Relaxed point defects in HfTi4N6 (Cmcm)

Each is one defect in a periodic cell, named by the atoms that it adds and removes. Nearby atoms may have rearranged, and its site needn't be the most stable one. Unless it was free, the lattice is the bulk crystal's, which may come from another functional.

Br in place of one N atom (BrHf10N59Ti40), relaxed in r2SCAN:
110
Lattice="-7.4059 -4.9146 0 7.4059 -4.9146 0 0 0 15.1678" pbc="T T T"
Ti -1.488 -8.492 0.625
Ti 1.488 -8.492 0.625
Ti -2.948 -3.575 0.661
Ti 0 -3.591 0.671
Ti 2.948 -3.575 0.661
N 0 -7.19 1.246
N -1.477 -2.241 1.204
N 1.477 -2.241 1.204
N -2.992 -7.181 1.258
N 2.992 -7.181 1.258
Ti 0 -0.802 1.619
Ti -4.464 -5.955 2.03
Ti -1.484 -5.974 1.958
Ti 1.484 -5.974 1.958
Ti 4.464 -5.955 2.03
N -5.922 -4.484 2.44
N 0 -4.549 2.446
N 5.922 -4.484 2.44
N -3.007 -4.563 2.453
N 3.007 -4.563 2.453
Hf 0 -8.364 3.792
N -1.478 -6.768 3.792
N 1.478 -6.768 3.792
Hf -1.587 -3.744 3.792
Hf 1.587 -3.744 3.792
Hf -4.48 -3.454 3.792
Hf 4.48 -3.454 3.792
N -2.911 -1.961 3.792
N 2.911 -1.961 3.792
Br 0 -1.774 3.792
N -3.007 -4.563 5.131
N 3.007 -4.563 5.131
N -5.922 -4.484 5.143
N 0 -4.549 5.137
N 5.922 -4.484 5.143
Ti -4.464 -5.955 5.554
Ti -1.484 -5.974 5.626
Ti 1.484 -5.974 5.626
Ti 4.464 -5.955 5.554
Ti 0 -0.802 5.965
N -2.992 -7.181 6.326
N 0 -7.19 6.338
N 2.992 -7.181 6.326
N -1.477 -2.241 6.38
N 1.477 -2.241 6.38
Ti -2.948 -3.575 6.923
Ti 0 -3.591 6.913
Ti 2.948 -3.575 6.923
Ti -1.488 -8.492 6.959
Ti 1.488 -8.492 6.959
N -4.44 -4.903 7.624
N -1.479 -4.915 7.6
N 1.479 -4.915 7.6
N 4.44 -4.903 7.624
N 0 -9.758 7.738
Ti -2.957 -6.236 8.304
Ti 0 -6.228 8.311
Ti 2.957 -6.236 8.304
Ti -1.479 -1.318 8.317
Ti 1.479 -1.318 8.317
N -1.497 -7.529 8.928
N 1.497 -7.529 8.928
N -2.97 -2.651 8.896
N 2.97 -2.651 8.896
N 0 -2.636 8.923
Ti 0 -8.837 9.593
Ti -4.443 -3.903 9.636
Ti -1.483 -3.903 9.632
Ti 1.483 -3.903 9.632
Ti 4.443 -3.903 9.636
N -5.904 -5.305 10.097
N -2.966 -5.305 10.072
N 0 -5.301 10.074
N 2.966 -5.305 10.072
N 5.904 -5.305 10.097
N 0 -7.931 11.376
Hf -4.443 -6.374 11.376
Hf -1.474 -6.408 11.376
Hf 1.474 -6.408 11.376
Hf 4.443 -6.374 11.376
N -4.437 -3.036 11.376
N -1.486 -3.036 11.376
N 1.486 -3.036 11.376
N 4.437 -3.036 11.376
Hf 0 -1.461 11.376
N -5.904 -5.305 12.655
N -2.966 -5.305 12.68
N 0 -5.301 12.678
N 2.966 -5.305 12.68
N 5.904 -5.305 12.655
Ti -4.443 -3.903 13.116
Ti -1.483 -3.903 13.119
Ti 1.483 -3.903 13.119
Ti 4.443 -3.903 13.116
Ti 0 -8.837 13.159
N -1.497 -7.529 13.824
N 1.497 -7.529 13.824
N 0 -2.636 13.828
N -2.97 -2.651 13.856
N 2.97 -2.651 13.856
Ti -2.957 -6.236 14.448
Ti 0 -6.228 14.441
Ti 2.957 -6.236 14.448
Ti -1.479 -1.318 14.435
Ti 1.479 -1.318 14.435
N 0 -9.758 15.014
N -4.44 -4.903 15.127
N 4.44 -4.903 15.127
N -1.479 -4.915 15.152
N 1.479 -4.915 15.152
